Relaxed structures from a DFT study of Cl substituting for Cu at the metastable form of the coincidence interface of Al-terminated θ-CuAl2(001) with N-terminated WC-type TaN(0001)

They can include metastable forms and reference structures, such as a clean host or a free molecule. Learned potentials proposed many of the starting structures, and made any amorphous part.

A slab (Al70ClCu34N60Ta45), relaxed in r2SCAN with the first 48 atoms held:
210
Lattice="6.0007 6.0007 0 -12.0015 6.0007 0 0 0 35.68" pbc="T T F"
Ta 0.406 1.334 13.439
Ta 2.379 3.336 13.401
Ta -6.038 5.78 13.444
Ta -8.828 6.54 13.379
Ta -4.007 7.711 13.428
Ta -4.772 10.523 13.443
Ta -2.414 2.139 13.466
Ta -5.202 2.934 13.484
Ta -0.398 4.147 13.478
Ta -3.206 4.921 13.535
Ta 4.409 5.306 13.467
Ta 1.585 6.112 13.48
Ta -1.187 6.921 13.515
Ta -6.847 8.548 13.485
Ta -2.041 9.744 13.464
N 0.813 2.938 14.83
N -1.954 3.702 14.824
N -4.922 4.561 14.791
N -7.68 5.395 14.809
N 0.007 5.747 14.82
N -10.389 6.131 14.807
N -2.795 6.582 14.825
N -5.625 7.399 14.766
N 2.019 7.687 14.844
N -8.499 8.133 14.788
N -3.623 9.255 14.849
N -1.195 0.928 14.883
N 2.797 4.888 14.87
N -6.329 10.164 14.871
N -0.79 8.56 15.039
Al -6.528 4.344 15.823
Al -5.279 8.895 15.844
Al -0.747 2.615 15.869
Al 3.145 6.457 15.865
Al -8.827 6.557 15.943
Al -2.45 8.074 15.897
Al -5.905 11.74 15.856
Al 2.391 3.307 15.981
Cu -4.434 6.116 15.994
Al 0.831 8.003 16.276
Cu -2.296 4.646 16.617
Al 0.194 5.395 16.667
Al -6.345 6.666 17.546
Al -4.558 4.31 17.619
Cu -1.106 0.701 17.705
Cu -2.805 2.608 17.842
Cu -3.472 9.281 17.811
Cu -8.476 8.254 17.87
N -1.285 1.008 6.515
N 0.716 3.008 6.51
N -2.081 3.806 6.535
N -4.876 4.602 6.535
N 2.718 5.01 6.513
N -7.678 5.402 6.508
N -0.08 5.806 6.534
N -10.485 6.207 6.499
N -2.877 6.602 6.536
N -5.68 7.405 6.512
N 1.92 7.806 6.534
N -8.482 8.209 6.498
N -0.876 8.601 6.533
N -3.679 9.405 6.512
N -6.485 10.209 6.506
Ta 0.368 1.355 7.565
Ta -2.43 2.154 7.592
Ta -5.227 2.951 7.6
Ta 2.369 3.357 7.561
Ta -0.429 4.154 7.589
Ta -3.226 4.951 7.605
Ta 4.369 5.357 7.573
Ta -6.029 5.753 7.578
Ta 1.571 6.155 7.591
Ta -8.831 6.555 7.553
Ta -1.226 6.951 7.603
Ta -4.029 7.754 7.579
Ta -6.83 8.556 7.566
Ta -2.028 9.753 7.578
Ta -4.831 10.555 7.564
N -1.212 0.933 9.141
N 0.786 2.935 9.135
N 2.791 4.938 9.14
N -7.603 5.324 9.136
N -10.412 6.129 9.124
N -5.606 7.33 9.14
N -8.407 8.135 9.124
N -3.603 9.326 9.14
N -6.409 10.132 9.134
N -2.01 3.733 9.162
N -4.803 4.528 9.163
N -0.008 5.734 9.161
N -2.801 6.525 9.165
N 1.991 7.733 9.161
N -0.803 8.526 9.162
Ta 0.388 1.331 10.541
Ta 2.391 3.334 10.535
Ta -8.81 6.53 10.525
Ta -6.809 8.534 10.547
Ta -4.809 10.529 10.542
Ta -2.409 2.132 10.571
Ta -5.208 2.931 10.581
Ta -0.411 4.133 10.568
Ta -3.208 4.929 10.588
Ta 4.394 5.333 10.554
Ta -6.007 5.731 10.555
Ta 1.593 6.134 10.569
Ta -1.205 6.93 10.585
Ta -4.006 7.725 10.554
Ta -2.004 9.727 10.557
N -1.21 0.93 11.993
N 0.785 2.931 11.978
N -2.016 3.737 12.025
N -4.814 4.537 12.026
N 2.799 4.939 11.992
N -7.616 5.332 11.98
N -0.01 5.74 12.019
N -10.423 6.135 11.968
N -2.799 6.519 12.026
N -5.626 7.349 11.982
N 1.987 7.739 12.019
N -8.415 8.142 11.964
N -0.809 8.538 12.023
N -3.607 9.33 11.986
N -6.409 10.135 11.997
Cu 1.277 1.336 17.734
Cu 2.131 6.442 18.101
Cu -0.416 3.417 18.185
Cu -6.982 3.904 18.204
Cu -3.814 6.706 18.227
Cu -6.114 9.142 18.175
Al -8.827 5.574 18.508
Al 3.816 4.66 18.874
Al -2.348 4.775 19.222
Al -1.715 7.667 19.18
Al -5.535 11.462 19.287
Al 0.265 5.673 19.551
Al 1.67 2.967 19.655
Al -1.546 1.521 19.823
Al -4.371 2.572 19.768
Al -5.606 5.457 19.806
Al -7.364 7.469 19.898
Al -4.438 8.572 19.894
Cu -6.544 3.34 20.634
Cu 2.387 6.365 20.643
Cu -9.653 6.635 20.569
Cu -6.556 9.598 20.631
Cu -0.578 3.601 20.688
Cu -3.525 6.413 20.703
Al -7.671 5.429 21.711
Al 4.429 5.531 21.825
Al 0.353 1.499 21.894
Al -2.595 8.483 21.879
Al -4.516 10.491 21.854
Al -2.66 2.547 22.009
Al -4.517 4.375 22.011
Al 1.423 4.484 22.021
Al -1.547 5.533 21.974
Al -5.682 7.332 21.984
Al 0.392 7.393 21.994
Al -8.725 8.578 22.007
Cu -6.604 3.46 23.053
Cu -3.589 6.471 23.121
Cu -6.622 9.468 23.065
Cu -0.602 3.522 23.154
Cu -9.649 6.491 23.166
Cu 2.416 6.493 23.206
Al -8.637 4.434 24.036
Al -5.814 11.566 23.988
Al -1.574 1.579 24.213
Al 3.384 4.389 24.202
Al -7.54 7.385 24.168
Al -1.561 7.396 24.219
Al -4.66 8.508 24.175
Al -2.648 4.414 24.342
Al -5.617 5.476 24.288
Al 1.351 2.443 24.425
Al -4.627 2.527 24.372
Al 0.462 5.397 24.362
Cu -6.77 3.458 25.508
Cu -3.696 6.502 25.6
Cu -0.568 3.402 25.801
Al -9.925 6.11 25.847
Al 2.573 6.625 25.922
Cu -0.495 0.67 26.159
Cu 1.999 4.231 26.257
Al -3.222 9.201 26.252
Al -5.787 10.112 26.302
Al -7.419 5.622 26.413
Cu -5.874 7.586 26.354
Al -8.231 8.563 26.456
Cu -1.661 7.386 26.673
Al -4.85 4.485 26.819
Cu 0.101 5.674 26.761
Cu 0.768 8.025 26.84
Al -2.218 4.946 26.986
Cu 1.36 2.041 27.165
Al 4.097 5.234 27.675
Al -3.789 7.315 28.153
Al -1.252 9.389 28.191
Al 0.042 3.764 28.339
Al -11.558 6.129 28.434
Al -8.827 6.626 28.489
Al 1.73 6.085 28.619
Al -6.533 8.752 28.656
Al -4.009 9.991 28.683
Al -6.168 6.026 28.765
Al 2.708 3.351 28.872
Al -0.963 6.643 28.924
Al -4.879 2.669 29.233
Al -3.564 4.907 29.316
Cl -0.947 2.979 30.11

A slab (Al70Cu35N60Ta45), relaxed in r2SCAN with the first 48 atoms held:
210
Lattice="6.0007 6.0007 0 -12.0015 6.0007 0 0 0 35.68" pbc="T T F"
Ta 0.406 1.334 13.439
Ta 2.379 3.336 13.401
Ta -6.038 5.78 13.444
Ta -8.828 6.54 13.379
Ta -4.007 7.711 13.428
Ta -4.772 10.523 13.443
Ta -2.414 2.139 13.466
Ta -5.202 2.934 13.484
Ta -0.398 4.147 13.478
Ta -3.206 4.921 13.535
Ta 4.409 5.306 13.467
Ta 1.585 6.112 13.48
Ta -1.187 6.921 13.515
Ta -6.847 8.548 13.485
Ta -2.041 9.744 13.464
N 0.813 2.938 14.83
N -1.954 3.702 14.824
N -4.922 4.561 14.791
N -7.68 5.395 14.809
N 0.007 5.747 14.82
N -10.389 6.131 14.807
N -2.795 6.582 14.825
N -5.625 7.399 14.766
N 2.019 7.687 14.844
N -8.499 8.133 14.788
N -3.623 9.255 14.849
N -1.195 0.928 14.883
N 2.797 4.888 14.87
N -6.329 10.164 14.871
N -0.79 8.56 15.039
Al -6.528 4.344 15.823
Al -5.279 8.895 15.844
Al -0.747 2.615 15.869
Al 3.145 6.457 15.865
Al -8.827 6.557 15.943
Al -2.45 8.074 15.897
Al -5.905 11.74 15.856
Al 2.391 3.307 15.981
Cu -4.434 6.116 15.994
Al 0.831 8.003 16.276
Cu -2.296 4.646 16.617
Al 0.194 5.395 16.667
Al -6.345 6.666 17.546
Al -4.558 4.31 17.619
Cu -1.106 0.701 17.705
Cu -2.805 2.608 17.842
Cu -3.472 9.281 17.811
Cu -8.476 8.254 17.87
N -1.285 1.008 6.515
N 0.716 3.008 6.51
N -2.081 3.806 6.535
N -4.876 4.602 6.535
N 2.718 5.01 6.513
N -7.678 5.402 6.508
N -0.08 5.806 6.534
N -10.485 6.207 6.499
N -2.877 6.602 6.536
N -5.68 7.405 6.512
N 1.92 7.806 6.534
N -8.482 8.209 6.498
N -0.876 8.601 6.533
N -3.679 9.405 6.512
N -6.485 10.209 6.506
Ta 0.368 1.355 7.564
Ta -2.43 2.154 7.592
Ta -5.227 2.951 7.6
Ta 2.369 3.357 7.561
Ta -0.429 4.154 7.59
Ta -3.226 4.951 7.605
Ta 4.369 5.357 7.573
Ta -6.029 5.753 7.578
Ta 1.571 6.155 7.591
Ta -8.831 6.555 7.553
Ta -1.226 6.951 7.603
Ta -4.029 7.754 7.579
Ta -6.83 8.556 7.566
Ta -2.028 9.753 7.578
Ta -4.831 10.555 7.564
N -1.212 0.933 9.141
N 0.786 2.936 9.135
N 2.791 4.938 9.14
N -7.603 5.324 9.136
N -10.412 6.129 9.124
N -5.606 7.33 9.14
N -8.407 8.135 9.124
N -3.603 9.326 9.14
N -6.409 10.132 9.134
N -2.01 3.733 9.162
N -4.803 4.528 9.163
N -0.008 5.734 9.161
N -2.801 6.525 9.165
N 1.991 7.733 9.161
N -0.803 8.526 9.162
Ta 0.388 1.331 10.541
Ta 2.391 3.334 10.535
Ta -8.81 6.53 10.525
Ta -6.809 8.534 10.546
Ta -4.809 10.529 10.542
Ta -2.409 2.132 10.571
Ta -5.208 2.931 10.581
Ta -0.411 4.133 10.568
Ta -3.208 4.929 10.588
Ta 4.394 5.333 10.554
Ta -6.007 5.731 10.555
Ta 1.593 6.134 10.569
Ta -1.205 6.93 10.585
Ta -4.005 7.725 10.554
Ta -2.004 9.727 10.557
N -1.21 0.93 11.993
N 0.785 2.931 11.978
N -2.015 3.737 12.025
N -4.814 4.538 12.026
N 2.799 4.939 11.992
N -7.615 5.333 11.98
N -0.01 5.74 12.019
N -10.423 6.135 11.968
N -2.799 6.519 12.026
N -5.626 7.349 11.982
N 1.987 7.739 12.019
N -8.414 8.142 11.964
N -0.809 8.538 12.023
N -3.607 9.33 11.986
N -6.409 10.135 11.997
Cu 1.273 1.321 17.706
Cu 2.123 6.448 18.089
Cu -0.428 3.42 18.178
Cu -6.979 3.899 18.225
Cu -3.814 6.718 18.243
Cu -6.103 9.135 18.196
Al -8.84 5.575 18.51
Al 3.822 4.649 18.878
Al -2.368 4.775 19.231
Al -1.707 7.67 19.227
Al -5.55 11.477 19.337
Al 0.266 5.651 19.517
Al 1.681 2.967 19.608
Al -4.431 2.582 19.74
Al -1.568 1.525 19.807
Al -5.601 5.454 19.816
Al -7.354 7.463 19.902
Al -4.406 8.597 19.919
Cu 2.371 6.38 20.606
Cu -9.628 6.641 20.583
Cu -6.565 3.371 20.698
Cu -0.582 3.596 20.666
Cu -3.527 6.424 20.73
Cu -6.534 9.573 20.693
Al 0.371 1.516 21.806
Al -7.653 5.447 21.79
Al 4.396 5.507 21.766
Al -1.523 5.557 21.939
Al -2.572 8.488 21.939
Al -4.484 10.485 21.886
Al -2.693 2.551 21.977
Al -4.542 4.395 22.034
Al 1.437 4.477 21.973
Al -5.675 7.348 22.009
Al 0.384 7.41 21.97
Al -8.68 8.588 22.011
Cu -0.606 3.51 23.103
Cu -3.561 6.469 23.15
Cu 2.422 6.478 23.148
Cu -6.601 3.476 23.154
Cu -9.65 6.494 23.163
Cu -6.58 9.503 23.176
Al -5.917 11.768 23.844
Al -8.617 4.434 24.169
Al 3.331 4.395 24.236
Al -7.569 7.423 24.236
Al -4.526 8.486 24.156
Al -1.712 1.68 24.281
Al -4.639 2.493 24.317
Al -2.627 4.468 24.257
Al 0.459 5.41 24.27
Al -1.494 7.38 24.344
Al 1.334 2.501 24.363
Al -5.622 5.518 24.37
Cu -6.682 3.507 25.625
Cu -3.643 6.57 25.61
Cu -0.598 3.479 25.731
Al -10.02 6.174 25.696
Al -6.259 9.884 25.709
Al 2.522 6.506 25.947
Cu -0.69 0.445 26.125
Cu -3.036 2.936 26.136
Cu 1.824 4.116 26.3
Cu -5.866 7.465 26.311
Al -7.575 5.632 26.507
Al -3.511 9.3 26.502
Cu 0.142 5.859 26.623
Al -8.413 8.361 26.632
Cu -1.684 7.58 26.804
Al -4.85 4.709 27.037
Al -2.171 5.114 26.963
Cu 1.063 1.899 27.218
Cu 0.851 8.154 27.238
Al 4.037 4.89 27.63
Al -5.331 11.462 27.976
Al -3.766 7.09 28.239
Al -7.013 3.519 28.294
Al -0.261 3.816 28.283
Al -6.02 8.913 28.42
Al -3.025 2.627 28.62
Al 1.814 6.027 28.634
Al -9.048 6.64 28.732
Al -6.376 6.276 28.808
Al 2.336 3.283 28.934
Al -0.795 6.634 28.915
Al -3.503 9.857 29.174
Al -2.705 4.975 29.675

A slab (Al70ClCu34N60Ta45), relaxed in r2SCAN with the first 48 atoms held:
210
Lattice="6.0007 6.0007 0 -12.0015 6.0007 0 0 0 35.68" pbc="T T F"
Ta 0.406 1.334 13.439
Ta 2.379 3.336 13.401
Ta -6.038 5.78 13.444
Ta -8.828 6.54 13.379
Ta -4.007 7.711 13.428
Ta -4.772 10.523 13.443
Ta -2.414 2.139 13.466
Ta -5.202 2.934 13.484
Ta -0.398 4.147 13.478
Ta -3.206 4.921 13.535
Ta 4.409 5.306 13.467
Ta 1.585 6.112 13.48
Ta -1.187 6.921 13.515
Ta -6.847 8.548 13.485
Ta -2.041 9.744 13.464
N 0.813 2.938 14.83
N -1.954 3.702 14.824
N -4.922 4.561 14.791
N -7.68 5.395 14.809
N 0.007 5.747 14.82
N -10.389 6.131 14.807
N -2.795 6.582 14.825
N -5.625 7.399 14.766
N 2.019 7.687 14.844
N -8.499 8.133 14.788
N -3.623 9.255 14.849
N -1.195 0.928 14.883
N 2.797 4.888 14.87
N -6.329 10.164 14.871
N -0.79 8.56 15.039
Al -6.528 4.344 15.823
Al -5.279 8.895 15.844
Al -0.747 2.615 15.869
Al 3.145 6.457 15.865
Al -8.827 6.557 15.943
Al -2.45 8.074 15.897
Al -5.905 11.74 15.856
Al 2.391 3.307 15.981
Cu -4.434 6.116 15.994
Al 0.831 8.003 16.276
Cu -2.296 4.646 16.617
Al 0.194 5.395 16.667
Al -6.345 6.666 17.546
Al -4.558 4.31 17.619
Cu -1.106 0.701 17.705
Cu -2.805 2.608 17.842
Cu -3.472 9.281 17.811
Cu -8.476 8.254 17.87
N -1.285 1.008 6.515
N 0.716 3.008 6.51
N -2.081 3.806 6.535
N -4.876 4.602 6.535
N 2.718 5.01 6.513
N -7.678 5.402 6.508
N -0.08 5.806 6.534
N -10.484 6.207 6.499
N -2.877 6.602 6.536
N -5.68 7.405 6.513
N 1.92 7.806 6.534
N -8.482 8.209 6.498
N -0.877 8.601 6.533
N -3.679 9.405 6.512
N -6.485 10.209 6.506
Ta 0.368 1.355 7.565
Ta -2.43 2.154 7.592
Ta -5.227 2.952 7.6
Ta 2.369 3.357 7.561
Ta -0.429 4.154 7.59
Ta -3.226 4.952 7.605
Ta 4.369 5.357 7.573
Ta -6.029 5.753 7.578
Ta 1.571 6.155 7.591
Ta -8.831 6.555 7.553
Ta -1.226 6.951 7.603
Ta -4.029 7.754 7.579
Ta -6.83 8.556 7.566
Ta -2.028 9.753 7.578
Ta -4.831 10.555 7.564
N -1.212 0.933 9.141
N 0.786 2.935 9.135
N 2.791 4.938 9.14
N -7.603 5.324 9.136
N -10.412 6.129 9.124
N -5.606 7.33 9.14
N -8.407 8.135 9.125
N -3.603 9.326 9.14
N -6.409 10.132 9.134
N -2.01 3.733 9.162
N -4.803 4.528 9.163
N -0.008 5.734 9.162
N -2.801 6.525 9.165
N 1.991 7.733 9.161
N -0.803 8.526 9.162
Ta 0.388 1.331 10.542
Ta 2.391 3.334 10.535
Ta -8.81 6.53 10.525
Ta -6.809 8.534 10.547
Ta -4.809 10.529 10.542
Ta -2.409 2.132 10.571
Ta -5.207 2.931 10.581
Ta -0.411 4.133 10.568
Ta -3.208 4.929 10.588
Ta 4.394 5.333 10.555
Ta -6.007 5.731 10.555
Ta 1.593 6.134 10.57
Ta -1.205 6.93 10.585
Ta -4.005 7.725 10.554
Ta -2.004 9.727 10.557
N -1.21 0.93 11.993
N 0.785 2.931 11.978
N -2.016 3.737 12.025
N -4.814 4.537 12.026
N 2.799 4.939 11.992
N -7.615 5.332 11.98
N -0.01 5.74 12.019
N -10.423 6.135 11.968
N -2.799 6.518 12.026
N -5.626 7.348 11.982
N 1.987 7.739 12.019
N -8.415 8.142 11.964
N -0.809 8.538 12.023
N -3.607 9.33 11.986
N -6.409 10.135 11.997
Cu 1.285 1.346 17.734
Cu 2.127 6.447 18.113
Cu -0.421 3.422 18.177
Cu -6.974 3.891 18.202
Cu -3.811 6.707 18.228
Cu -6.116 9.142 18.174
Al -8.814 5.572 18.481
Al 3.827 4.668 18.881
Al -2.356 4.779 19.219
Al -1.715 7.671 19.185
Al -5.521 11.45 19.249
Al 1.675 3.014 19.643
Al 0.269 5.672 19.571
Al -1.561 1.49 19.838
Al -4.362 2.551 19.776
Al -5.601 5.459 19.803
Al -7.348 7.48 19.889
Al -4.44 8.57 19.888
Cu -9.652 6.67 20.492
Cu -6.537 3.339 20.646
Cu -6.546 9.613 20.641
Cu -0.603 3.594 20.66
Cu 2.391 6.349 20.692
Cu -3.528 6.42 20.709
Al -7.677 5.429 21.675
Al -4.52 10.523 21.839
Al 0.38 1.512 21.878
Al -1.54 5.538 21.95
Al 4.421 5.522 21.912
Al -2.603 8.516 21.883
Al -4.488 4.357 21.996
Al -5.693 7.353 21.991
Al 0.392 7.394 22.023
Al -8.713 8.628 21.985
Al -2.664 2.475 22.057
Al 1.404 4.473 22.054
Cu -6.614 3.505 23.078
Cu -0.633 3.506 23.104
Cu -9.595 6.525 23.065
Cu -3.593 6.481 23.11
Cu -6.613 9.506 23.076
Cu 2.4 6.436 23.291
Al -8.626 4.501 24.04
Al -5.709 11.613 24.029
Al -4.614 8.572 24.118
Al -5.625 5.519 24.216
Al -7.554 7.476 24.193
Al -1.606 7.506 24.234
Al -1.581 1.562 24.34
Al 1.424 2.531 24.346
Al -4.671 2.577 24.345
Al -2.633 4.495 24.328
Al 0.278 5.459 24.333
Al 3.481 4.351 24.457
Cu -6.761 3.615 25.596
Cu -3.669 6.605 25.569
Cu -0.578 3.499 25.675
Al 2.331 6.426 25.822
Al -9.562 6.269 25.868
Cu 0.201 1.094 26.026
Cu -2.934 2.805 26.173
Al -3.273 9.281 26.254
Al -6.888 6.056 26.518
Cu -5.545 8.192 26.467
Al -6.11 10.612 26.505
Al -8.132 8.542 26.574
Cu -1.596 7.47 26.692
Al -4.691 4.548 26.755
Cu 0.231 5.634 26.811
Cu 0.766 8.119 27.012
Al -2.054 4.949 27.149
Cu 3.421 4.81 27.313
Al -1.619 1.145 27.67
Al -3.801 7.112 28.031
Al -1.271 9.439 28.232
Al -11.089 6.563 28.378
Al 1.886 6.327 28.549
Al -8.48 6.194 28.584
Al -4.28 9.88 28.609
Al -3.476 2.93 28.681
Al -6.377 7.976 28.844
Al -0.831 6.678 28.944
Al -8.92 9.02 29.045
Al -5.681 5.393 29.205
Al -6.82 10.73 29.155
Al -3.005 5.26 29.742
Cl 1.803 3.179 30.753

A slab (Al70Cu35N60Ta45), relaxed in r2SCAN with the first 48 atoms held:
210
Lattice="6.0007 6.0007 0 -12.0015 6.0007 0 0 0 35.68" pbc="T T F"
Ta 0.406 1.334 13.439
Ta 2.379 3.336 13.401
Ta -6.038 5.78 13.444
Ta -8.828 6.54 13.379
Ta -4.007 7.711 13.428
Ta -4.772 10.523 13.443
Ta -2.414 2.139 13.466
Ta -5.202 2.934 13.484
Ta -0.398 4.147 13.478
Ta -3.206 4.921 13.535
Ta 4.409 5.306 13.467
Ta 1.585 6.112 13.48
Ta -1.187 6.921 13.515
Ta -6.847 8.548 13.485
Ta -2.041 9.744 13.464
N 0.813 2.938 14.83
N -1.954 3.702 14.824
N -4.922 4.561 14.791
N -7.68 5.395 14.809
N 0.007 5.747 14.82
N -10.389 6.131 14.807
N -2.795 6.582 14.825
N -5.625 7.399 14.766
N 2.019 7.687 14.844
N -8.499 8.133 14.788
N -3.623 9.255 14.849
N -1.195 0.928 14.883
N 2.797 4.888 14.87
N -6.329 10.164 14.871
N -0.79 8.56 15.039
Al -6.528 4.344 15.823
Al -5.279 8.895 15.844
Al -0.747 2.615 15.869
Al 3.145 6.457 15.865
Al -8.827 6.557 15.943
Al -2.45 8.074 15.897
Al -5.905 11.74 15.856
Al 2.391 3.307 15.981
Cu -4.434 6.116 15.994
Al 0.831 8.003 16.276
Cu -2.296 4.646 16.617
Al 0.194 5.395 16.667
Al -6.345 6.666 17.546
Al -4.558 4.31 17.619
Cu -1.106 0.701 17.705
Cu -2.805 2.608 17.842
Cu -3.472 9.281 17.811
Cu -8.476 8.254 17.87
N -1.286 1.008 6.515
N 0.716 3.008 6.51
N -2.081 3.806 6.535
N -4.876 4.602 6.535
N 2.718 5.01 6.513
N -7.678 5.402 6.508
N -0.08 5.806 6.534
N -10.485 6.207 6.499
N -2.877 6.602 6.536
N -5.68 7.405 6.512
N 1.92 7.806 6.534
N -8.483 8.209 6.498
N -0.877 8.601 6.533
N -3.679 9.405 6.512
N -6.485 10.209 6.506
Ta 0.368 1.355 7.565
Ta -2.43 2.154 7.592
Ta -5.227 2.951 7.6
Ta 2.369 3.357 7.561
Ta -0.429 4.154 7.59
Ta -3.226 4.951 7.605
Ta 4.369 5.357 7.573
Ta -6.029 5.753 7.578
Ta 1.571 6.155 7.591
Ta -8.831 6.555 7.553
Ta -1.227 6.951 7.603
Ta -4.029 7.754 7.578
Ta -6.83 8.556 7.566
Ta -2.028 9.753 7.578
Ta -4.832 10.555 7.564
N -1.212 0.933 9.141
N 0.786 2.935 9.135
N 2.791 4.938 9.14
N -7.603 5.324 9.136
N -10.412 6.129 9.124
N -5.606 7.33 9.14
N -8.407 8.135 9.125
N -3.603 9.326 9.14
N -6.409 10.132 9.134
N -2.01 3.733 9.162
N -4.803 4.528 9.163
N -0.008 5.734 9.162
N -2.801 6.525 9.165
N 1.991 7.733 9.161
N -0.803 8.526 9.162
Ta 0.388 1.331 10.542
Ta 2.391 3.334 10.535
Ta -8.81 6.53 10.525
Ta -6.809 8.534 10.547
Ta -4.809 10.529 10.542
Ta -2.409 2.132 10.571
Ta -5.208 2.931 10.581
Ta -0.411 4.133 10.568
Ta -3.208 4.929 10.588
Ta 4.394 5.333 10.555
Ta -6.007 5.731 10.555
Ta 1.593 6.134 10.57
Ta -1.205 6.93 10.585
Ta -4.005 7.725 10.554
Ta -2.004 9.727 10.557
N -1.21 0.93 11.993
N 0.785 2.931 11.978
N -2.016 3.737 12.025
N -4.814 4.537 12.026
N 2.799 4.939 11.992
N -7.615 5.332 11.98
N -0.01 5.74 12.019
N -10.423 6.135 11.968
N -2.799 6.518 12.026
N -5.626 7.348 11.982
N 1.987 7.738 12.019
N -8.414 8.142 11.964
N -0.809 8.538 12.023
N -3.607 9.33 11.986
N -6.409 10.135 11.997
Cu 1.287 1.34 17.739
Cu 2.133 6.445 18.119
Cu -0.434 3.442 18.17
Cu -6.973 3.891 18.199
Cu -3.829 6.719 18.241
Cu -6.106 9.146 18.189
Al -8.813 5.565 18.479
Al 3.838 4.668 18.906
Al -2.381 4.797 19.226
Al -1.732 7.683 19.196
Al -5.534 11.471 19.283
Al 1.664 3.051 19.609
Al 0.251 5.694 19.56
Al -1.602 1.494 19.825
Al -4.383 2.544 19.768
Al -5.598 5.461 19.805
Al -7.321 7.489 19.888
Al -4.419 8.614 19.907
Cu -9.64 6.704 20.455
Cu -6.549 3.346 20.645
Cu -0.631 3.606 20.635
Cu -3.542 6.448 20.737
Cu 2.379 6.35 20.702
Cu -6.537 9.614 20.685
Al -7.663 5.447 21.678
Al 0.346 1.484 21.79
Al 4.435 5.529 21.935
Al -2.615 8.543 21.918
Al -8.71 8.65 21.929
Al -4.531 10.527 21.887
Al -4.486 4.376 21.987
Al 1.365 4.488 22.025
Al -1.563 5.559 21.953
Al -5.66 7.401 22.024
Al 0.385 7.404 22.023
Al -2.698 2.469 22.056
Cu -9.604 6.532 23.01
Cu -6.611 3.503 23.07
Cu -0.678 3.519 23.059
Cu -3.599 6.514 23.158
Cu -6.627 9.506 23.157
Cu 2.389 6.431 23.298
Al 1.276 2.458 24.126
Al -8.619 4.546 24.081
Al -7.548 7.365 24.079
Al -5.656 11.619 24.098
Al -5.613 5.476 24.186
Al -1.618 7.515 24.248
Al -1.565 1.546 24.324
Al -4.646 2.555 24.341
Al 3.298 4.283 24.29
Al -2.637 4.502 24.343
Al 0.258 5.481 24.341
Al -4.607 8.625 24.285
Cu -0.587 3.511 25.64
Cu -6.722 3.56 25.567
Cu -3.72 6.612 25.634
Al 2.386 6.369 25.843
Al -9.396 6.547 25.978
Cu 0.253 1.169 26.093
Cu -2.875 2.765 26.184
Cu 1.824 3.252 26.341
Al -7.697 8.758 26.38
Al -3.088 9.529 26.447
Al -6.552 6.303 26.506
Al -4.663 4.473 26.713
Cu -1.565 7.413 26.69
Al -6.008 10.82 26.679
Cu -5.27 8.461 26.755
Cu 0.317 5.487 26.877
Cu 0.828 8.024 26.894
Al -2.054 4.935 27.152
Cu 3.368 4.789 27.453
Al -1.626 1.083 27.748
Al -3.682 7.129 28.111
Al -0.939 9.264 28.237
Al -8.392 5.645 28.426
Al 1.853 6.355 28.63
Al -11.085 6.626 28.554
Al -9.19 8.54 28.601
Al -3.52 2.922 28.672
Al -4.445 9.846 28.816
Al -6.563 7.868 28.895
Al -0.827 6.578 28.981
Al -5.638 5.394 29.169
Al -6.993 10.618 29.25
Al -3.011 5.211 29.795
